Relaxed surfaces of Y3CuO (Cmcm)

Miller indices refer to the conventional cell with roughly a = 3.6 Å, b = 12.1 Å, c = 9.4 Å. A slab's termination, or an adsorbate's site, needn't be the most stable one. Unless it was free, the lattice is the bulk crystal's, which may come from another functional.

A (010) slab with CO added as an adsorbate (1 C, 16 Cu, 17 O and 48 Y atoms), relaxed in RPBE with the first 42 atoms held:
82
Lattice="7.2987 0 0 0 19.0118 0 0 0 27.5283" pbc="T T F"
Y 0 2.376 6.58
Y 3.649 2.376 6.58
Y 1.825 5.472 7.233
Y 5.474 5.472 7.233
Y 1.825 18.293 7.233
Y 5.474 18.293 7.233
Y 1.825 9.132 7.324
Y 5.474 9.132 7.324
Y 1.825 14.632 7.324
Y 5.474 14.632 7.324
Cu 0 7.297 8.559
Cu 3.649 7.297 8.559
Cu 1.825 11.882 8.647
Cu 5.474 11.882 8.647
Cu 0 16.467 8.559
Cu 3.649 16.467 8.559
Cu 1.825 2.376 8.731
Cu 5.474 2.376 8.731
Y 0 0.594 10.146
Y 3.649 0.594 10.146
Y 0 4.159 10.146
Y 3.649 4.159 10.146
Y 0 10.1 10.146
Y 3.649 10.1 10.146
Y 0 13.664 10.146
Y 3.649 13.664 10.146
Y 1.825 7.129 10.932
Y 5.474 7.129 10.932
Y 1.825 16.635 10.932
Y 5.474 16.635 10.932
O 1.825 0 11.723
O 5.474 0 11.723
O 1.825 4.753 11.723
O 5.474 4.753 11.723
O 1.825 9.506 11.723
O 5.474 9.506 11.723
O 1.825 14.259 11.723
O 5.474 14.259 11.723
Y 1.825 2.376 12.514
Y 5.474 2.376 12.514
Y 1.825 11.882 12.514
Y 5.474 11.882 12.514
Y 3.651 5.297 13.289
Y 7.297 5.298 13.289
Y 3.651 8.949 13.336
Y 7.296 8.949 13.336
Y 0 14.864 13.261
Y 3.649 14.864 13.262
Y 0.003 18.428 13.318
Y 3.647 18.427 13.318
Cu 1.825 7.095 14.608
Cu 5.473 7.104 14.606
Cu 3.651 2.288 14.75
Cu 7.297 2.288 14.75
Cu 0.015 11.772 14.688
Cu 3.635 11.772 14.688
Cu 1.824 16.616 14.718
Cu 5.474 16.571 14.733
Y 5.475 13.609 16.113
Y 1.825 13.526 16.347
Y 1.824 4.101 16.418
Y 5.474 4.098 16.425
Y 1.825 0.515 16.457
Y 5.474 0.502 16.458
Y 3.655 7.088 16.692
Y 7.292 7.088 16.691
Y 5.473 10.117 16.674
Y 1.824 10.11 16.755
Y 0.031 16.553 16.881
Y 3.619 16.553 16.881
O 0.001 4.971 17.252
O 3.647 4.971 17.252
O 3.65 18.682 17.318
O 7.298 18.682 17.318
O 3.683 9.143 17.412
O 7.264 9.143 17.412
O 3.79 14.375 17.402
O 7.159 14.376 17.402
C 1.825 12.145 18.139
Y 0.065 13.121 19.152
Y 3.586 13.12 19.152
O 1.825 11.789 19.563

A (010) slab with CO added as an adsorbate (1 C, 16 Cu, 17 O and 48 Y atoms), relaxed in RPBE with the first 42 atoms held:
82
Lattice="7.2987 0 0 0 19.0118 0 0 0 27.5283" pbc="T T F"
Y 0 11.882 6.574
Y 3.649 11.882 6.574
O 0 9.726 7.439
O 3.649 9.726 7.439
O 0 14.038 7.439
O 3.649 14.038 7.439
O 0 5.173 7.702
O 3.649 5.173 7.702
O 0 18.592 7.702
O 3.649 18.592 7.702
Y 0 7.31 8.036
Y 3.649 7.31 8.036
Y 0 16.455 8.036
Y 3.649 16.455 8.036
Y 1.825 0.466 8.574
Y 5.474 0.466 8.574
Y 1.825 4.287 8.574
Y 5.474 4.287 8.574
Y 1.825 10.159 8.782
Y 5.474 10.159 8.782
Y 1.825 13.605 8.782
Y 5.474 13.605 8.782
Cu 0 2.376 10.231
Cu 3.649 2.376 10.231
Cu 0 11.882 10.231
Cu 3.649 11.882 10.231
Cu 1.825 7.129 10.264
Cu 5.474 7.129 10.264
Cu 1.825 16.635 10.264
Cu 5.474 16.635 10.264
Y 0 5.347 11.728
Y 3.649 5.347 11.728
Y 0 8.911 11.728
Y 3.649 8.911 11.728
Y 0 14.853 11.728
Y 3.649 14.853 11.728
Y 0 18.417 11.728
Y 3.649 18.417 11.728
Y 1.825 2.376 12.514
Y 5.474 2.376 12.514
Y 1.825 11.882 12.514
Y 5.474 11.882 12.514
O 1.822 4.79 13.31
O 5.477 4.79 13.309
O 1.826 9.504 13.272
O 5.473 9.504 13.271
O 1.82 14.26 13.265
O 5.479 14.26 13.265
O 1.826 18.98 13.29
O 5.472 18.979 13.291
Y 1.822 7.149 14.069
Y 5.476 7.15 14.068
Y 1.824 16.614 14.11
Y 5.475 16.614 14.11
Y 0 0.533 14.903
Y 3.649 0.536 14.916
Y 3.649 4.232 14.929
Y 0 4.252 14.925
Y 0 10.084 14.901
Y 3.649 10.123 14.878
Y 0 13.623 14.888
Y 3.649 13.646 14.892
Cu 1.772 2.364 16.244
Cu 5.527 2.365 16.244
Cu 3.651 7.345 16.27
Cu 7.297 7.281 16.439
Cu 1.825 11.873 16.397
Cu 5.473 11.873 16.397
Cu 0 16.457 16.474
Cu 3.649 16.456 16.48
Y 1.823 14.614 17.709
Y 5.475 14.615 17.709
Y 1.819 18.257 17.816
Y 5.479 18.256 17.817
Y 1.931 5.65 17.895
Y 5.365 5.648 17.893
Y 1.907 9.114 17.86
Y 5.39 9.114 17.858
Y 3.649 2.337 18.293
Y 0 2.395 18.415
C 3.646 7.343 18.406
O 3.65 8.661 19.087

A (010) slab with CO added as an adsorbate (1 C, 16 Cu, 17 O and 48 Y atoms), relaxed in RPBE with the first 42 atoms held:
82
Lattice="7.2987 0 0 0 19.0118 0 0 0 27.5283" pbc="T T F"
Y 0 11.882 6.574
Y 3.649 11.882 6.574
O 0 9.726 7.439
O 3.649 9.726 7.439
O 0 14.038 7.439
O 3.649 14.038 7.439
O 0 5.173 7.702
O 3.649 5.173 7.702
O 0 18.592 7.702
O 3.649 18.592 7.702
Y 0 7.31 8.036
Y 3.649 7.31 8.036
Y 0 16.455 8.036
Y 3.649 16.455 8.036
Y 1.825 0.466 8.574
Y 5.474 0.466 8.574
Y 1.825 4.287 8.574
Y 5.474 4.287 8.574
Y 1.825 10.159 8.782
Y 5.474 10.159 8.782
Y 1.825 13.605 8.782
Y 5.474 13.605 8.782
Cu 0 2.376 10.231
Cu 3.649 2.376 10.231
Cu 0 11.882 10.231
Cu 3.649 11.882 10.231
Cu 1.825 7.129 10.264
Cu 5.474 7.129 10.264
Cu 1.825 16.635 10.264
Cu 5.474 16.635 10.264
Y 0 5.347 11.728
Y 3.649 5.347 11.728
Y 0 8.911 11.728
Y 3.649 8.911 11.728
Y 0 14.853 11.728
Y 3.649 14.853 11.728
Y 0 18.417 11.728
Y 3.649 18.417 11.728
Y 1.825 2.376 12.514
Y 5.474 2.376 12.514
Y 1.825 11.882 12.514
Y 5.474 11.882 12.514
O 1.836 14.26 13.249
O 5.481 14.261 13.243
O 1.802 4.789 13.27
O 5.477 4.773 13.275
O 1.822 9.502 13.261
O 5.465 9.504 13.262
O 1.82 18.995 13.328
O 5.496 18.996 13.336
Y 1.808 7.143 14.104
Y 5.468 7.141 14.109
Y 1.836 16.627 14.12
Y 5.495 16.628 14.091
Y 3.626 4.248 14.835
Y 7.265 4.171 14.916
Y 3.64 10.109 14.89
Y 7.29 10.101 14.892
Y 0.011 13.657 14.874
Y 3.67 13.66 14.876
Y 3.655 0.525 14.95
Y 0.015 0.583 14.979
Cu 1.955 2.465 16.208
Cu 1.827 11.894 16.35
Cu 5.188 2.473 16.38
Cu 5.478 11.89 16.361
Cu 3.607 7.429 16.474
Cu 7.263 7.421 16.507
Cu 0.014 16.371 16.453
Cu 3.792 16.38 16.464
Y 1.786 5.583 17.716
Y 5.376 5.582 17.716
Y 1.878 14.58 17.68
Y 5.529 14.568 17.73
Y 5.442 9.247 17.757
Y 1.795 9.253 17.756
Y 1.93 18.171 17.853
Y 5.817 18.298 18.102
Y 7.213 2.468 18.268
Y 3.324 2.232 18.63
C 0.275 0.312 19.024
O 1.49 1.01 19.274

A (010) slab (8 Cu, 8 O and 24 Y atoms), relaxed in RPBE with the first 20 atoms held:
40
Lattice="3.6494 0 0 0 19.0118 0 0 0 27.5283" pbc="T T F"
Cu 0 2.376 11.481
Cu 1.825 7.129 11.514
Cu 0 11.882 11.481
Cu 1.825 16.635 11.514
Y 0 5.347 12.978
Y 0 8.911 12.978
Y 0 14.853 12.978
Y 0 18.417 12.978
Y 1.825 2.376 13.764
Y 1.825 11.882 13.764
O 1.825 0 14.555
O 1.825 4.753 14.555
O 1.825 9.506 14.555
O 1.825 14.259 14.555
Y 1.825 7.129 15.346
Y 1.825 16.635 15.346
Y 0 0.594 16.132
Y 0 4.159 16.132
Y 0 10.1 16.132
Y 0 13.664 16.132
Y 0 11.882 7.824
O 0 9.726 8.689
O 0 14.038 8.689
O 0 5.173 8.951
O 0 18.592 8.951
Y 0 7.31 9.285
Y 0 16.455 9.285
Y 1.825 0.466 9.823
Y 1.825 4.287 9.823
Y 1.825 10.159 10.032
Y 1.825 13.606 10.032
Cu 1.825 2.376 17.547
Cu 1.825 11.882 17.631
Cu 0 7.298 17.719
Cu 0 16.467 17.719
Y 1.825 5.472 19.046
Y 1.825 9.132 18.954
Y 1.825 14.632 18.954
Y 1.825 18.293 19.046
Y 0 2.376 19.698

A (010) slab with N added as an adsorbate (16 Cu, 1 N, 16 O and 48 Y atoms), relaxed in RPBE with the first 58 atoms held:
81
Lattice="7.2987 0 0 0 19.0118 0 0 0 27.5283" pbc="T T F"
Y 0 2.376 6.58
Y 3.649 2.376 6.58
Y 1.825 5.472 7.232
Y 5.474 5.472 7.232
Y 1.825 18.293 7.232
Y 5.474 18.293 7.232
Y 1.825 9.132 7.324
Y 5.474 9.132 7.324
Y 1.825 14.632 7.324
Y 5.474 14.632 7.324
Cu 0 7.298 8.559
Cu 3.649 7.298 8.559
Cu 1.825 11.882 8.647
Cu 5.474 11.882 8.647
Cu 0 16.467 8.559
Cu 3.649 16.467 8.559
Cu 1.825 2.376 8.731
Cu 5.474 2.376 8.731
Y 0 0.594 10.146
Y 3.649 0.594 10.146
Y 0 4.159 10.146
Y 3.649 4.159 10.146
Y 0 10.1 10.146
Y 3.649 10.1 10.146
Y 0 13.664 10.146
Y 3.649 13.664 10.146
Y 1.825 7.129 10.932
Y 5.474 7.129 10.932
Y 1.825 16.635 10.932
Y 5.474 16.635 10.932
O 1.825 0 11.723
O 5.474 0 11.723
O 1.825 4.753 11.723
O 5.474 4.753 11.723
O 1.825 9.506 11.723
O 5.474 9.506 11.723
O 1.825 14.259 11.723
O 5.474 14.259 11.723
Y 1.825 2.376 12.514
Y 5.474 2.376 12.514
Y 1.825 11.882 12.514
Y 5.474 11.882 12.514
Y 0 5.347 13.3
Y 3.649 5.347 13.3
Y 0 8.911 13.3
Y 3.649 8.911 13.3
Y 0 14.853 13.3
Y 3.649 14.853 13.3
Y 0 18.417 13.3
Y 3.649 18.417 13.3
Cu 0 2.376 14.797
Cu 3.649 2.376 14.797
Cu 1.825 7.129 14.764
Cu 5.474 7.129 14.764
Cu 0 11.882 14.797
Cu 3.649 11.882 14.797
Cu 1.825 16.635 14.764
Cu 5.474 16.635 14.764
Y 1.825 13.632 16.186
Y 5.474 13.578 16.302
Y 1.825 0.542 16.45
Y 5.474 0.542 16.455
Y 1.825 4.176 16.477
Y 5.474 4.172 16.473
Y 1.825 10.164 16.656
Y 0.001 7.158 16.833
Y 3.649 7.158 16.833
Y 5.474 10.225 16.851
Y 3.656 16.584 16.882
Y 7.292 16.584 16.882
O 3.652 5.022 17.335
O 7.296 5.022 17.335
O 0.002 18.706 17.329
O 3.647 18.706 17.329
O 0.035 9.235 17.506
O 3.614 9.235 17.506
O 0.043 14.405 17.562
O 3.606 14.405 17.562
N 5.474 12.094 18.194
Y 3.684 12.851 19.019
Y 7.264 12.851 19.019

A (010) slab (16 Cu, 16 O and 48 Y atoms), relaxed in RPBE with the first 58 atoms held:
80
Lattice="7.2987 0 0 0 19.0118 0 0 0 27.5283" pbc="T T F"
Y 0 2.376 6.58
Y 3.649 2.376 6.58
Y 1.825 5.472 7.232
Y 5.474 5.472 7.232
Y 1.825 18.293 7.232
Y 5.474 18.293 7.232
Y 1.825 9.132 7.324
Y 5.474 9.132 7.324
Y 1.825 14.632 7.324
Y 5.474 14.632 7.324
Cu 0 7.298 8.559
Cu 3.649 7.298 8.559
Cu 1.825 11.882 8.647
Cu 5.474 11.882 8.647
Cu 0 16.467 8.559
Cu 3.649 16.467 8.559
Cu 1.825 2.376 8.731
Cu 5.474 2.376 8.731
Y 0 0.594 10.146
Y 3.649 0.594 10.146
Y 0 4.159 10.146
Y 3.649 4.159 10.146
Y 0 10.1 10.146
Y 3.649 10.1 10.146
Y 0 13.664 10.146
Y 3.649 13.664 10.146
Y 1.825 7.129 10.932
Y 5.474 7.129 10.932
Y 1.825 16.635 10.932
Y 5.474 16.635 10.932
O 1.825 0 11.723
O 5.474 0 11.723
O 1.825 4.753 11.723
O 5.474 4.753 11.723
O 1.825 9.506 11.723
O 5.474 9.506 11.723
O 1.825 14.259 11.723
O 5.474 14.259 11.723
Y 1.825 2.376 12.514
Y 5.474 2.376 12.514
Y 1.825 11.882 12.514
Y 5.474 11.882 12.514
Y 0 5.347 13.3
Y 3.649 5.347 13.3
Y 0 8.911 13.3
Y 3.649 8.911 13.3
Y 0 14.853 13.3
Y 3.649 14.853 13.3
Y 0 18.417 13.3
Y 3.649 18.417 13.3
Cu 0 2.376 14.797
Cu 3.649 2.376 14.797
Cu 1.825 7.129 14.764
Cu 5.474 7.129 14.764
Cu 0 11.882 14.797
Cu 3.649 11.882 14.797
Cu 1.825 16.635 14.764
Cu 5.474 16.635 14.764
Y 1.825 13.615 16.176
Y 5.474 13.619 16.181
Y 1.825 0.54 16.449
Y 5.474 0.54 16.45
Y 1.825 4.174 16.472
Y 5.474 4.174 16.473
Y 1.825 10.179 16.636
Y 5.474 10.179 16.632
Y 0 7.157 16.844
Y 3.65 7.157 16.844
Y 0.001 16.582 16.9
Y 3.649 16.582 16.9
O 0 5.023 17.338
O 3.649 5.023 17.338
O 0 18.708 17.329
O 3.649 18.708 17.329
O -0.001 9.262 17.464
O 3.65 9.262 17.464
O 0.002 14.414 17.608
O 3.647 14.414 17.608
Y 0.001 12.814 18.908
Y 3.649 12.814 18.908
